Relaxed point defects in FeSi7H6 (P-43m)

Each is one defect in a periodic cell, named by the atoms that it adds and removes. Nearby atoms may have rearranged, and its site needn't be the most stable one. Unless it was free, the lattice is the bulk crystal's, which may come from another functional.

Mn in place of one Fe atom (Fe3H24MnSi28, charge +1), relaxed in r2SCAN:
56
Lattice="5.4876 -5.4876 -5.4876 5.4876 5.4876 -5.4876 5.4876 -5.4876 5.4876" pbc="T T T"
Si 12.312 -1.383 -6.87
Si 9.612 1.323 -6.87
H 11.139 -3.966 -5.582
H 9.427 -0.047 -5.564
H 6.975 -5.42 -5.492
H 5.499 -4.026 -5.475
Si 8.224 -2.77 -5.526
Si 13.702 -2.743 -5.513
H 5.505 -1.56 -5.484
H 10.953 -1.565 -5.54
H 7.04 -0.031 -5.483
Fe 10.974 -0.019 -5.492
H 5.523 1.535 -5.519
Si 8.249 2.707 -5.514
H 9.457 -5.326 -5.363
H 14.894 -5.264 -5.296
H 5.782 3.968 -5.11
Si 9.609 -1.384 -4.154
Si 6.863 -4.132 -4.129
Si 12.346 -4.136 -4.14
Si 6.84 1.358 -4.146
Si 4.104 4.08 -4.104
H 11.08 -5.57 -3.959
H 5.484 -5.371 -4.03
H 5.489 0 -3.955
H 10.94 -0.041 -3.945
Si 8.229 -5.529 -2.769
Si 5.468 -2.77 -2.769
Si 8.221 -0.055 -2.772
Si 13.704 -5.511 -2.749
Si 10.933 -2.752 -2.745
Si 5.475 2.707 -2.744
H 10.98 -5.504 -1.564
H 5.438 -0.036 -1.562
H 5.593 -5.407 -1.547
Si 12.318 -6.871 -1.384
Si 9.61 -4.164 -1.379
Si 1.42 -1.386 -1.387
Si 6.839 -1.386 -1.384
Si 4.117 1.32 -1.38
Si 9.585 1.388 -1.41
Si 8.228 -2.774 -0.055
H 5.375 -1.553 -0.084
Mn 10.892 -0.101 -0.104
H 9.432 -5.491 -0.022
Fe 10.983 -5.501 -0.014
H 7.046 -0.11 -0.026
Fe 5.502 -0.012 -0.014
H 7.03 -5.565 0.074
H 5.446 -3.965 0.068
Si 9.615 -6.873 1.323
Si 4.129 -1.383 1.321
Si 6.848 -4.142 1.352
Si 8.249 -5.515 2.706
Si 5.48 -2.746 2.706
H 5.712 -5.174 3.925

Mn in place of one Fe atom (Fe3H24MnSi28, atomic moments summing to 0.9 μB), relaxed in r2SCAN:
56
Lattice="5.4876 -5.4876 -5.4876 5.4876 5.4876 -5.4876 5.4876 -5.4876 5.4876" pbc="T T T"
Si 12.328 -1.384 -6.868
Si 9.608 1.338 -6.871
H 11.161 -3.971 -5.585
H 10.934 -1.558 -5.581
H 9.429 -0.033 -5.564
H 7.035 -5.388 -5.467
H 5.518 -3.955 -5.467
Si 8.238 -2.753 -5.509
Si 13.717 -2.755 -5.503
H 5.491 -1.564 -5.49
H 7.037 -0.04 -5.485
Fe 10.976 -0.015 -5.502
H 5.523 1.528 -5.524
Si 8.237 2.721 -5.507
H 14.865 -5.385 -5.411
H 9.457 -5.283 -5.346
H 5.735 3.925 -5.238
Si 6.864 -4.125 -4.124
Si 12.332 -4.125 -4.135
Si 9.612 -1.378 -4.142
Si 6.844 1.352 -4.14
H 11.069 -5.573 -3.961
H 5.496 -5.368 -3.953
H 10.951 -0.065 -3.956
H 5.49 -0.007 -3.955
Si 8.239 -5.513 -2.756
Si 13.712 -5.506 -2.762
Si 8.229 -0.025 -2.765
Si 5.481 2.72 -2.751
Si 5.486 -2.754 -2.75
Si 10.96 -2.757 -2.749
H 10.983 -5.513 -1.562
H 5.603 -5.381 -1.554
H 5.437 -0.023 -1.56
Si 12.331 -6.87 -1.382
Si 9.612 -4.154 -1.376
Si 6.855 -1.379 -1.377
Si 12.346 -1.384 -1.38
Si 4.113 1.335 -1.379
Si 9.595 1.354 -1.393
H 5.314 -1.543 -0.115
H 9.431 -5.489 -0.006
Fe 10.98 -5.505 -0.013
Si 8.241 -2.766 -0.03
H 7.032 -0.154 -0.003
Mn 10.939 -0.052 -0.048
Fe 5.493 -0.013 -0.015
H 7.032 -5.557 0.065
H 5.455 -3.961 0.069
Si 9.612 -6.871 1.342
Si 6.852 -4.134 1.344
Si 4.127 -1.386 1.336
Si 9.605 -1.39 1.355
Si 8.232 -5.51 2.722
Si 5.487 -2.758 2.722
H 5.624 -5.337 3.893

Mn in place of one Fe atom (Fe3H24MnSi28, charge +2, atomic moments summing to 1 μB), loosely relaxed in r2SCAN:
56
Lattice="5.4876 -5.4876 -5.4876 5.4876 5.4876 -5.4876 5.4876 -5.4876 5.4876" pbc="T T T"
Si 9.616 -1.349 -9.602
Si 9.618 1.355 -6.848
H 7.026 -5.488 -5.47
H 14.812 -5.479 -5.479
H 10.987 -3.943 -5.481
Si 8.222 -2.746 -5.514
Si 13.702 -2.729 -5.482
H 10.942 -1.545 -5.547
H 7.029 -0.004 -5.492
H 9.418 0.019 -5.473
Fe 10.967 0 -5.491
H 5.496 1.55 -5.469
Si 8.224 2.733 -5.49
H 5.602 3.927 -5.369
Si 9.617 -6.83 -4.134
Si 6.858 -4.126 -4.129
Si 12.34 -4.126 -4.134
Si 9.616 -1.354 -4.137
Si 6.839 1.368 -4.13
H 5.537 -5.482 -3.917
H 10.993 -5.518 -3.938
H 11.018 -0.066 -3.942
H 5.516 -0.03 -3.943
Si 10.95 -2.759 -2.758
Si 5.455 -2.743 -2.752
Si 8.21 -0.021 -2.768
Si 8.221 -5.495 -2.748
Si 13.698 -5.479 -2.741
Si 5.476 2.728 -2.741
H 10.986 -5.455 -1.553
H 5.518 -5.422 -1.552
H 5.533 0.052 -1.558
Si 6.835 -6.836 -1.367
Si 12.324 -6.838 -1.362
Si 9.622 -4.137 -1.36
Si 1.372 -1.351 -1.36
Si 6.846 -1.355 -1.36
Si 4.129 1.351 -1.362
Si 9.606 1.36 -1.374
H 11.041 -9.395 -0.084
H 10.959 -7.032 -0.031
H 7.036 -5.482 -0.009
H 9.421 -5.461 0.017
Fe 10.97 -5.485 -0.004
Si 8.214 -2.766 -0.019
H 5.485 -1.548 -0.02
H 3.94 0.005 -0.009
Fe 5.49 -0.003 -0.007
H 7.041 -0.019 0.018
Mn 10.911 0.003 -0.023
H 5.453 -3.943 0.058
Si 9.619 -6.828 1.35
Si 6.836 -4.13 1.366
Si 8.224 -5.487 2.731
Si 5.484 -2.733 2.727
H 5.537 -5.48 3.881

Mn in place of one Fe atom (Fe8H54MnSi63, charge -1), relaxed in r2SCAN:
126
Lattice="0 -5.4876 -10.9753 -10.9753 0 5.4876 -5.4876 10.9753 0" pbc="T T T"
Si -4.123 1.373 -9.609
Si -6.83 4.143 -9.637
H -5.484 0.003 -9.425
H -5.466 5.484 -9.388
Si -5.483 -2.747 -8.231
Si -2.742 0.001 -8.234
Si -5.499 2.745 -8.234
Si -8.227 5.474 -8.234
H -5.481 0.002 -7.036
H -10.976 5.493 -7.03
H -5.478 5.499 -7.04
Si -6.862 -4.122 -6.857
Si -9.61 -1.38 -6.856
Si -4.124 -1.368 -6.856
Si -6.852 1.364 -6.855
Si -9.616 4.125 -6.852
Si -4.124 4.116 -6.866
Si -6.856 6.854 -6.866
H -10.877 -3.907 -5.565
H -5.49 -3.939 -5.48
Si -8.23 -2.75 -5.472
Si -2.739 -2.743 -5.486
H -10.965 -1.553 -5.491
H -5.488 -1.548 -5.49
H -12.518 -0.009 -5.487
Fe -10.97 -0.004 -5.485
H -9.421 -0.004 -5.488
H -7.035 -0.001 -5.493
Fe -5.487 0 -5.487
H -3.938 -0.004 -5.485
H -1.549 0.001 -5.477
H -10.971 1.543 -5.479
H -5.481 1.547 -5.483
Si -13.721 2.742 -5.501
Si -8.234 2.743 -5.484
Si -2.746 2.745 -5.487
H -10.979 3.94 -5.484
H -5.488 3.937 -5.497
H -14.873 5.428 -5.469
Mn -16.46 5.487 -5.486
H -12.527 5.488 -5.488
Fe -10.978 5.489 -5.481
H -9.429 5.489 -5.483
H -7.037 5.485 -5.498
Fe -5.488 5.485 -5.491
H -5.489 7.033 -5.485
Si -9.635 -4.147 -4.145
Si -12.344 -1.375 -4.12
Si -6.854 -1.368 -4.125
Si -1.37 -1.368 -4.113
Si -9.613 1.359 -4.122
Si -4.126 1.36 -4.122
Si -12.353 4.116 -4.122
Si -6.855 4.122 -4.128
Si -9.614 6.852 -4.123
H -10.966 -0.009 -3.938
H -5.484 -0.002 -3.942
H -10.977 5.488 -3.935
H -5.486 5.486 -3.945
Si -10.957 -2.744 -2.745
Si -5.48 -2.741 -2.739
Si -8.228 0.003 -2.74
Si -2.74 0.014 -2.739
Si -10.974 2.744 -2.743
Si -5.486 2.748 -2.743
Si -13.722 5.5 -2.747
Si -8.229 5.49 -2.743
Si -5.47 8.235 -2.74
H -5.476 0.004 -1.551
H -10.977 0.006 -1.543
H -10.974 5.484 -1.548
H -5.487 5.5 -1.545
Si -9.616 -1.364 -1.362
Si -4.115 -1.367 -1.37
Si -12.343 1.363 -1.365
Si -6.85 1.365 -1.366
Si -9.611 4.119 -1.367
Si -4.128 4.128 -1.363
Si -12.342 6.849 -1.369
Si -6.858 6.863 -1.371
Si -1.343 1.337 -1.341
H -10.981 -1.544 -0.001
Fe -10.975 0.004 0.006
H -9.426 0.003 0.001
H -7.031 0.003 -0.003
Fe -5.482 0.003 -0.002
H -3.933 -0.011 0.009
H -10.975 1.551 0.018
H -5.474 1.551 0.003
Si -8.23 2.742 0.004
Si -2.74 2.746 -0.013
H -10.972 3.938 0.001
H -5.489 3.945 0.002
H -14.915 5.485 -0.002
H -12.523 5.48 -0.001
Fe -10.974 5.485 0
H -9.426 5.487 -0.002
H -7.041 5.489 -0.001
Fe -5.494 5.493 0.004
H -3.944 5.497 0.005
H -10.974 7.032 0.002
H -5.503 7.041 0.025
Si -13.716 8.232 0.002
Si -8.231 8.236 0.014
H -10.973 9.43 -0.002
H -5.539 9.388 -0.017
H -1.582 0.086 0.066
Si -9.609 1.366 1.375
Si -4.114 1.368 1.365
Si -12.34 4.119 1.365
Si -6.855 4.123 1.366
Si -15.104 6.851 1.36
Si -9.613 6.852 1.36
Si -12.337 9.613 1.362
H -5.48 0.007 1.544
H -10.967 5.487 1.547
H -10.954 -0.018 1.552
Si -8.23 -0.013 2.746
Si -10.986 2.739 2.748
Si -13.719 5.489 2.742
Si -8.234 5.487 2.746
Si -10.972 8.231 2.746
H -11.006 -0.036 3.902
H -10.968 5.486 3.941
Si -12.339 6.846 4.124
Si -15.12 9.635 4.144
